Relaxed structures: Pm-3m SrTiO3(100) on Fm-3m LaP(100)

5 cells of SrTiO3(100) on 4 of LaP(100), with [02-1] along [011]; the film is strained by −1.9% and −1.9% in the plane and +1.4% along its normal. The learned potential PET-MAD placed the film on the substrate, for up to three pairs of terminations. DFT then relaxed up to 6 Å on each side of the interface, with the rest of the substrate held and the rest of the film rigid, and the same atoms of each slab alone.

The interface (32 La, 75 O, 32 P, 25 Sr and 25 Ti atoms), relaxed in r2SCAN+rVV10:
189
Lattice="8.5556 0 0 0 8.5556 0 0 0 56" pbc="T T F"
P 4.277 0.009 7.27
P 8.554 0.009 7.27
La 2.141 2.151 7.321
La 6.419 2.151 7.321
P 4.277 4.287 7.27
P 8.554 4.287 7.27
La 2.141 6.429 7.321
La 6.419 6.429 7.321
P 2.133 2.144 10.233
P 6.411 2.144 10.233
P 2.133 6.421 10.233
P 6.411 6.421 10.233
La 0.003 0.008 10.265
La 4.281 0.008 10.265
La 0.003 4.286 10.265
La 4.281 4.286 10.265
P 0 0 13.245
P 4.278 0 13.245
La 2.139 2.139 13.245
La 6.417 2.139 13.245
P 0 4.278 13.245
P 4.278 4.278 13.245
La 2.139 6.417 13.245
La 6.417 6.417 13.245
La 0 0 16.27
La 4.278 0 16.27
P 2.139 2.139 16.27
P 6.417 2.139 16.27
La 0 4.278 16.27
La 4.278 4.278 16.27
P 2.139 6.417 16.27
P 6.417 6.417 16.27
P 0 0 19.295
P 4.278 0 19.295
La 2.139 2.139 19.295
La 6.417 2.139 19.295
P 0 4.278 19.295
P 4.278 4.278 19.295
La 2.139 6.417 19.295
La 6.417 6.417 19.295
La 0 0 22.32
La 4.278 0 22.32
P 2.139 2.139 22.32
P 6.417 2.139 22.32
La 0 4.278 22.32
La 4.278 4.278 22.32
P 2.139 6.417 22.32
P 6.417 6.417 22.32
La 6.416 2.135 25.288
La 2.138 6.413 25.305
P 4.297 0.001 25.356
P 8.55 0.015 25.356
La 2.138 2.135 25.35
P 4.283 4.253 25.355
P 8.535 4.268 25.355
La 6.416 6.412 25.35
P 2.138 6.409 28.112
P 6.415 2.129 28.21
La 0.115 0.084 28.416
P 2.136 2.132 28.397
La 4.161 4.176 28.415
La 8.462 4.385 28.415
P 6.416 6.407 28.397
La 4.37 8.431 28.416
Ti 6.415 2.128 30.613
O 7.288 0.356 30.804
O 4.646 1.251 30.803
O 8.183 2.997 30.806
O 5.542 3.893 30.804
O 3.028 4.637 30.831
O 0.371 5.512 30.83
O 3.904 7.293 30.833
O 1.247 8.169 30.832
Ti 2.882 0.468 31.132
Ti 1.393 3.784 31.13
Ti 4.757 5.66 31.132
Ti 8.073 7.148 31.13
O 2.137 2.125 31.524
O 6.415 6.402 31.525
Sr 0.303 1.267 32.91
O 6.414 2.125 32.945
Sr 3.97 2.984 32.912
Sr 7.274 4.569 32.912
Sr 2.137 6.404 32.937
Sr 5.557 8.237 32.911
O 3.051 0.221 32.962
O 1.225 4.031 32.961
O 4.51 5.489 32.962
O 8.32 7.315 32.961
O 2.137 2.125 34.825
O 6.415 6.403 34.825
O 7.258 0.398 34.926
O 4.688 1.282 34.927
Ti 6.415 2.125 34.894
O 8.142 2.967 34.926
O 5.573 3.852 34.927
Ti 2.982 0.411 34.965
Ti 1.293 3.839 34.965
O 2.989 4.682 34.986
O 0.417 5.551 34.985
Ti 4.701 5.559 34.965
Ti 8.129 7.247 34.965
O 3.857 7.254 34.985
O 1.286 8.122 34.985
O 2.993 0.414 36.905
Sr 0.426 1.27 36.905
O 6.415 2.125 36.905
Sr 3.848 2.981 36.905
O 1.282 3.836 36.905
Sr 7.271 4.692 36.905
O 4.704 5.547 36.905
Sr 2.137 6.403 36.905
O 8.126 7.258 36.905
Sr 5.559 8.114 36.905
Ti 2.993 0.414 38.884
O 7.271 0.414 38.884
O 4.704 1.27 38.884
O 2.137 2.125 38.884
Ti 6.415 2.125 38.884
O 8.126 2.981 38.884
Ti 1.282 3.836 38.884
O 5.559 3.836 38.884
O 2.993 4.692 38.884
O 0.426 5.547 38.884
Ti 4.704 5.547 38.884
O 6.415 6.403 38.884
O 3.848 7.258 38.884
Ti 8.126 7.258 38.884
O 1.282 8.114 38.884
O 2.993 0.414 40.863
Sr 0.426 1.27 40.863
O 6.415 2.125 40.863
Sr 3.848 2.981 40.863
O 1.282 3.836 40.863
Sr 7.271 4.692 40.863
O 4.704 5.547 40.863
Sr 2.137 6.403 40.863
O 8.126 7.258 40.863
Sr 5.559 8.114 40.863
Ti 2.993 0.414 42.842
O 7.271 0.414 42.842
O 4.704 1.27 42.842
O 2.137 2.125 42.842
Ti 6.415 2.125 42.842
O 8.126 2.981 42.842
Ti 1.282 3.836 42.842
O 5.559 3.836 42.842
O 2.993 4.692 42.842
O 0.426 5.547 42.842
Ti 4.704 5.547 42.842
O 6.415 6.403 42.842
O 3.848 7.258 42.842
Ti 8.126 7.258 42.842
O 1.282 8.114 42.842
O 2.992 0.413 44.802
Sr 0.43 1.271 44.769
O 6.414 2.124 44.802
Sr 3.853 2.982 44.769
O 1.281 3.835 44.802
Sr 7.275 4.693 44.769
O 4.703 5.546 44.802
Sr 2.142 6.404 44.769
O 8.125 7.257 44.802
Sr 5.564 8.115 44.769
Ti 2.997 0.415 46.83
O 7.268 0.411 46.79
O 4.704 1.267 46.789
O 2.135 2.122 46.79
Ti 6.419 2.126 46.83
O 8.126 2.978 46.789
Ti 1.286 3.837 46.83
O 5.557 3.833 46.79
O 2.992 4.689 46.789
O 0.423 5.544 46.79
Ti 4.708 5.548 46.83
O 6.415 6.401 46.789
O 3.846 7.255 46.79
Ti 8.13 7.26 46.83
O 1.281 8.112 46.789
Sr 0.431 1.272 48.58
Sr 3.853 2.983 48.58
Sr 7.275 4.694 48.58
Sr 2.142 6.405 48.58
Sr 5.564 8.116 48.58
O 2.991 0.411 48.762
O 6.413 2.122 48.762
O 1.28 3.834 48.762
O 4.702 5.545 48.762
O 8.124 7.256 48.762

The strained slab of Pm-3m SrTiO3(100) alone (75 O, 25 Sr and 25 Ti atoms), relaxed in r2SCAN+rVV10:
125
Lattice="8.5556 0 0 0 8.5556 0 0 0 32" pbc="T T F"
O 7.278 0.41 7.126
O 4.711 1.263 7.127
O 2.144 2.121 7.126
O 8.133 2.974 7.127
O 5.567 3.832 7.126
O 3 4.686 7.127
O 0.433 5.543 7.126
O 6.422 6.396 7.127
O 3.856 7.254 7.126
O 1.289 8.108 7.126
Ti 2.987 0.417 7.22
Ti 6.41 2.127 7.22
Ti 1.276 3.838 7.22
Ti 4.698 5.55 7.22
Ti 8.121 7.261 7.22
Sr 0.425 1.269 8.979
Sr 3.848 2.98 8.975
Sr 7.27 4.691 8.976
Sr 2.137 6.402 8.976
Sr 5.559 8.113 8.975
O 2.994 0.412 9.08
O 6.416 2.123 9.08
O 1.283 3.834 9.08
O 4.706 5.545 9.08
O 8.128 7.257 9.08
Ti 2.994 0.413 11.072
O 7.27 0.413 11.059
O 4.703 1.269 11.059
O 2.136 2.124 11.059
Ti 6.416 2.125 11.072
O 8.125 2.98 11.059
Ti 1.283 3.836 11.072
O 5.559 3.836 11.059
O 2.992 4.691 11.059
O 0.425 5.547 11.059
Ti 4.705 5.547 11.072
O 6.414 6.402 11.059
O 3.847 7.258 11.059
Ti 8.127 7.258 11.072
O 1.281 8.113 11.059
O 2.992 0.413 13.022
Sr 0.426 1.269 13.022
O 6.415 2.124 13.022
Sr 3.848 2.98 13.022
O 1.281 3.836 13.022
Sr 7.27 4.691 13.022
O 4.704 5.547 13.022
Sr 2.137 6.402 13.022
O 8.126 7.258 13.022
Sr 5.559 8.114 13.022
Ti 2.992 0.413 15.002
O 7.27 0.413 15.002
O 4.704 1.269 15.002
O 2.137 2.124 15.002
Ti 6.415 2.124 15.002
O 8.126 2.98 15.002
Ti 1.281 3.836 15.002
O 5.559 3.836 15.002
O 2.992 4.691 15.002
O 0.426 5.547 15.002
Ti 4.704 5.547 15.002
O 6.415 6.402 15.002
O 3.848 7.258 15.002
Ti 8.126 7.258 15.002
O 1.281 8.114 15.002
O 2.992 0.413 16.981
Sr 0.426 1.269 16.981
O 6.415 2.124 16.981
Sr 3.848 2.98 16.981
O 1.281 3.836 16.981
Sr 7.27 4.691 16.981
O 4.704 5.547 16.981
Sr 2.137 6.402 16.981
O 8.126 7.258 16.981
Sr 5.559 8.114 16.981
Ti 2.992 0.413 18.96
O 7.27 0.413 18.96
O 4.704 1.269 18.96
O 2.137 2.124 18.96
Ti 6.415 2.124 18.96
O 8.126 2.98 18.96
Ti 1.281 3.836 18.96
O 5.559 3.836 18.96
O 2.992 4.691 18.96
O 0.426 5.547 18.96
Ti 4.704 5.547 18.96
O 6.415 6.402 18.96
O 3.848 7.258 18.96
Ti 8.126 7.258 18.96
O 1.281 8.114 18.96
O 2.991 0.412 20.92
Sr 0.43 1.27 20.886
O 6.414 2.123 20.92
Sr 3.852 2.981 20.886
O 1.28 3.834 20.92
Sr 7.274 4.692 20.886
O 4.702 5.545 20.92
Sr 2.141 6.403 20.886
O 8.125 7.257 20.92
Sr 5.563 8.114 20.886
Ti 2.996 0.414 22.948
O 7.268 0.41 22.907
O 4.703 1.267 22.906
O 2.134 2.121 22.907
Ti 6.419 2.126 22.948
O 8.125 2.978 22.906
Ti 1.285 3.837 22.948
O 5.556 3.832 22.907
O 2.992 4.689 22.906
O 0.423 5.543 22.907
Ti 4.707 5.548 22.948
O 6.414 6.4 22.906
O 3.845 7.255 22.907
Ti 8.13 7.259 22.948
O 1.281 8.111 22.906
Sr 0.43 1.271 24.697
Sr 3.853 2.983 24.697
Sr 7.275 4.694 24.697
Sr 2.141 6.405 24.697
Sr 5.564 8.116 24.697
O 2.991 0.411 24.879
O 6.413 2.122 24.879
O 1.28 3.833 24.879
O 4.702 5.544 24.879
O 8.124 7.255 24.879

The interface (32 La, 75 O, 32 P, 25 Sr and 25 Ti atoms), relaxed in r2SCAN+rVV10:
189
Lattice="8.5556 0 0 0 8.5556 0 0 0 56" pbc="T T F"
P 4.277 0.009 7.041
P 8.554 0.009 7.041
P 4.277 4.287 7.041
P 8.554 4.287 7.041
La 2.141 2.151 7.092
La 6.419 2.151 7.092
La 2.141 6.429 7.092
La 6.419 6.429 7.092
La 0.003 0.008 10.036
La 4.281 0.008 10.036
P 2.133 2.144 10.003
P 6.411 2.144 10.003
La 0.003 4.286 10.036
La 4.281 4.286 10.036
P 2.133 6.421 10.003
P 6.411 6.421 10.003
P 0 0 13.016
P 4.278 0 13.016
La 2.139 2.139 13.016
La 6.417 2.139 13.016
P 0 4.278 13.016
P 4.278 4.278 13.016
La 2.139 6.417 13.016
La 6.417 6.417 13.016
La 0 0 16.041
La 4.278 0 16.041
P 2.139 2.139 16.041
P 6.417 2.139 16.041
La 0 4.278 16.041
La 4.278 4.278 16.041
P 2.139 6.417 16.041
P 6.417 6.417 16.041
P 0 0 19.065
P 4.278 0 19.065
La 2.139 2.139 19.065
La 6.417 2.139 19.065
P 0 4.278 19.065
P 4.278 4.278 19.065
La 2.139 6.417 19.065
La 6.417 6.417 19.065
La 0 0 22.09
La 4.278 0 22.09
P 2.139 2.139 22.09
P 6.417 2.139 22.09
La 0 4.278 22.09
La 4.278 4.278 22.09
P 2.139 6.417 22.09
P 6.417 6.417 22.09
P 0.004 -0.001 25.136
P 4.281 0 25.087
La 2.169 2.106 25.118
La 6.386 2.111 25.119
P 0.002 4.277 25.071
P 4.279 4.278 25.137
La 2.174 6.444 25.12
La 6.391 6.45 25.122
La 8.552 4.274 27.882
P 2.081 2.109 28.121
P 6.388 2.207 28.121
La 4.268 4.278 28.056
P 2.178 6.354 28.127
P 6.489 6.455 28.127
La 0.017 8.551 28.055
La 4.297 0.012 28.394
O 4.323 0.042 30.682
Sr 1.836 1.002 31.309
O 7.881 1.698 31.263
Sr 5.284 2.559 31.311
O 2.739 3.606 31.254
O 5.978 5.069 31.272
Sr 3.409 6.117 31.316
O 0.788 7.013 31.262
Sr 6.833 7.682 31.319
Sr 0.067 4.354 31.463
O 6.039 0.878 33.085
Ti 7.79 1.748 33.132
O 3.527 1.76 33.088
Ti 2.667 3.512 33.128
Ti 6.024 5.172 33.138
Ti 0.894 6.946 33.133
O 5.157 6.922 33.092
O 2.645 7.804 33.094
O 0.945 2.64 33.199
O 6.917 3.464 33.216
O 1.771 5.221 33.192
O 7.744 6.049 33.209
O 0.065 0.069 33.348
Ti 4.341 0.064 33.322
O 4.343 4.343 33.348
O 4.344 0.067 35.15
Sr 1.721 0.954 35.22
O 7.736 1.781 35.209
Sr 5.23 2.688 35.222
O 2.626 3.458 35.205
Sr 0.067 4.344 35.205
O 6.059 5.231 35.211
Sr 3.456 5.998 35.22
O 0.953 6.904 35.207
Sr 6.966 7.736 35.222
O 0.066 0.066 37.163
Ti 4.344 0.066 37.163
O 6.055 0.921 37.163
O 3.488 1.777 37.163
Ti 7.766 1.777 37.163
O 0.921 2.632 37.163
Ti 2.633 3.488 37.163
O 6.91 3.488 37.163
O 4.344 4.344 37.163
O 1.777 5.199 37.163
Ti 6.055 5.199 37.163
O 7.766 6.055 37.163
Ti 0.921 6.91 37.163
O 5.199 6.91 37.163
O 2.633 7.766 37.163
O 4.344 0.066 39.142
Sr 1.777 0.921 39.142
O 7.766 1.777 39.142
Sr 5.199 2.632 39.142
O 2.633 3.488 39.142
Sr 0.066 4.344 39.142
O 6.055 5.199 39.142
Sr 3.488 6.055 39.142
O 0.921 6.91 39.142
Sr 6.91 7.766 39.142
O 0.066 0.066 41.121
Ti 4.344 0.066 41.121
O 6.055 0.921 41.121
O 3.488 1.777 41.121
Ti 7.766 1.777 41.121
O 0.921 2.632 41.121
Ti 2.633 3.488 41.121
O 6.91 3.488 41.121
O 4.344 4.344 41.121
O 1.777 5.199 41.121
Ti 6.055 5.199 41.121
O 7.766 6.055 41.121
Ti 0.921 6.91 41.121
O 5.199 6.91 41.121
O 2.633 7.766 41.121
O 4.344 0.066 43.1
Sr 1.777 0.921 43.1
O 7.766 1.777 43.1
Sr 5.199 2.632 43.1
O 2.633 3.488 43.1
Sr 0.066 4.344 43.1
O 6.055 5.199 43.1
Sr 3.488 6.055 43.1
O 0.921 6.91 43.1
Sr 6.91 7.766 43.1
Ti 4.336 0.066 45.046
Ti 7.758 1.777 45.046
Ti 2.625 3.488 45.046
Ti 6.047 5.199 45.046
Ti 0.914 6.91 45.046
O 0.071 0.066 45.066
O 6.059 0.919 45.067
O 3.494 1.777 45.066
O 0.926 2.63 45.067
O 6.916 3.488 45.066
O 4.348 4.341 45.067
O 1.782 5.199 45.066
O 7.771 6.052 45.067
O 5.205 6.91 45.066
O 2.637 7.763 45.067
O 4.345 0.065 47.036
O 7.767 1.776 47.036
O 2.634 3.487 47.036
O 6.056 5.198 47.036
O 0.923 6.909 47.036
Sr 1.778 0.921 47.129
Sr 5.2 2.632 47.129
Sr 0.067 4.343 47.129
Sr 3.489 6.055 47.129
Sr 6.911 7.766 47.129
Ti 4.345 0.064 48.894
Ti 7.767 1.775 48.894
Ti 2.634 3.486 48.894
Ti 6.056 5.198 48.894
Ti 0.923 6.909 48.894
O 0.069 0.065 49.001
O 6.058 0.921 49
O 3.491 1.776 49.001
O 0.924 2.632 49
O 6.913 3.487 49.001
O 4.346 4.344 49
O 1.78 5.198 49.001
O 7.769 6.055 49
O 5.202 6.91 49.001
O 2.635 7.766 49

The strained slab of Pm-3m SrTiO3(100) alone (75 O, 25 Sr and 25 Ti atoms), relaxed in r2SCAN+rVV10:
125
Lattice="8.5556 0 0 0 8.5556 0 0 0 32" pbc="T T F"
O 4.347 0.068 7.117
O 7.769 1.78 7.117
O 2.636 3.491 7.117
O 6.058 5.202 7.117
O 0.925 6.913 7.117
Sr 1.781 0.926 7.301
Sr 5.203 2.637 7.301
Sr 0.07 4.348 7.301
Sr 3.492 6.059 7.301
Sr 6.914 7.771 7.301
O 0.069 0.069 9.092
Ti 4.347 0.07 9.051
O 6.059 0.924 9.092
O 3.491 1.78 9.092
Ti 7.769 1.781 9.051
O 0.925 2.635 9.092
Ti 2.636 3.492 9.051
O 6.913 3.491 9.092
O 4.347 4.346 9.092
O 1.78 5.202 9.092
Ti 6.058 5.203 9.051
O 7.77 6.057 9.092
Ti 0.925 6.915 9.051
O 5.202 6.913 9.092
O 2.636 7.768 9.092
O 4.347 0.069 11.073
Sr 1.782 0.926 11.11
O 7.769 1.78 11.073
Sr 5.204 2.637 11.11
O 2.636 3.491 11.073
Sr 0.071 4.348 11.11
O 6.058 5.202 11.073
Sr 3.493 6.059 11.11
O 0.925 6.914 11.073
Sr 6.915 7.77 11.11
O 0.069 0.07 13.04
Ti 4.347 0.07 13.04
O 6.058 0.925 13.04
O 3.492 1.781 13.04
Ti 7.769 1.781 13.04
O 0.925 2.636 13.04
Ti 2.636 3.492 13.04
O 6.914 3.492 13.04
O 4.347 4.347 13.04
O 1.78 5.203 13.04
Ti 6.058 5.203 13.04
O 7.769 6.059 13.04
Ti 0.925 6.914 13.04
O 5.203 6.914 13.04
O 2.636 7.77 13.04
O 4.347 0.07 15.019
Sr 1.78 0.925 15.019
O 7.769 1.781 15.019
Sr 5.203 2.636 15.019
O 2.636 3.492 15.019
Sr 0.069 4.347 15.019
O 6.058 5.203 15.019
Sr 3.492 6.059 15.019
O 0.925 6.914 15.019
Sr 6.914 7.77 15.019
O 0.069 0.07 16.998
Ti 4.347 0.07 16.998
O 6.058 0.925 16.998
O 3.492 1.781 16.998
Ti 7.769 1.781 16.998
O 0.925 2.636 16.998
Ti 2.636 3.492 16.998
O 6.914 3.492 16.998
O 4.347 4.347 16.998
O 1.78 5.203 16.998
Ti 6.058 5.203 16.998
O 7.769 6.059 16.998
Ti 0.925 6.914 16.998
O 5.203 6.914 16.998
O 2.636 7.77 16.998
O 4.347 0.07 18.977
Sr 1.78 0.925 18.977
O 7.769 1.781 18.977
Sr 5.203 2.636 18.977
O 2.636 3.492 18.977
Sr 0.069 4.347 18.977
O 6.058 5.203 18.977
Sr 3.492 6.059 18.977
O 0.925 6.914 18.977
Sr 6.914 7.77 18.977
O 0.075 0.07 20.943
Ti 4.34 0.07 20.922
O 6.063 0.922 20.944
O 3.497 1.781 20.943
Ti 7.762 1.781 20.922
O 0.93 2.634 20.944
Ti 2.628 3.492 20.922
O 6.919 3.492 20.943
O 4.352 4.345 20.944
O 1.786 5.203 20.943
Ti 6.051 5.203 20.922
O 7.774 6.056 20.944
Ti 0.917 6.914 20.922
O 5.208 6.914 20.943
O 2.641 7.767 20.944
O 4.349 0.069 22.913
O 7.771 1.78 22.913
O 2.638 3.491 22.913
O 6.06 5.202 22.913
O 0.926 6.913 22.913
Sr 1.781 0.925 23.005
Sr 5.203 2.636 23.005
Sr 0.07 4.347 23.005
Sr 3.492 6.058 23.005
Sr 6.915 7.769 23.005
Ti 4.348 0.068 24.771
Ti 7.771 1.779 24.771
Ti 2.637 3.49 24.771
Ti 6.06 5.201 24.771
Ti 0.926 6.912 24.771
O 0.072 0.069 24.878
O 6.061 0.925 24.877
O 3.494 1.78 24.878
O 0.928 2.636 24.877
O 6.917 3.491 24.878
O 4.35 4.347 24.877
O 1.783 5.202 24.878
O 7.772 6.059 24.877
O 5.205 6.913 24.878
O 2.639 7.77 24.877
